Relaxed structures: Ru2BC

In Ru2BC, every Ru atom was replaced by Fe, Co, Os or Ir. Each began in the structure of Ru2BC, and the atoms and the lattice relaxed within its symmetry.

Ru2BC (P-6m2), relaxed in PBEsol (VASP):
{"group": "P-6m2", "cell": {"a": 2.87, "c": 21.92}, "sites": [["B", "2g", 0, 0, 0.3092], ["B", "2g", 0, 0, 0.4358], ["C", "2g", 0, 0, 0.0614], ["C", "2g", 0, 0, 0.1847], ["Ru", "1e", "2/3", "1/3", 0], ["Ru", "1f", "2/3", "1/3", 0.5], ["Ru", "2i", "2/3", "1/3", 0.1217], ["Ru", "2i", "2/3", "1/3", 0.2434], ["Ru", "2i", "2/3", "1/3", 0.3716]]}

Fe2BC (P-6m2), held on the lattice of Ru2BC, spin-polarized, relaxed in PBEsol (VASP):
{"group": "P-6m2", "cell": {"a": 2.87, "c": 21.92}, "sites": [["B", "2g", 0, 0, 0.3066], ["B", "2g", 0, 0, 0.4349], ["C", "2g", 0, 0, 0.0608], ["C", "2g", 0, 0, 0.1834], ["Fe", "1e", "2/3", "1/3", 0], ["Fe", "1f", "2/3", "1/3", 0.5], ["Fe", "2i", "2/3", "1/3", 0.1175], ["Fe", "2i", "2/3", "1/3", 0.2355], ["Fe", "2i", "2/3", "1/3", 0.3685]]}
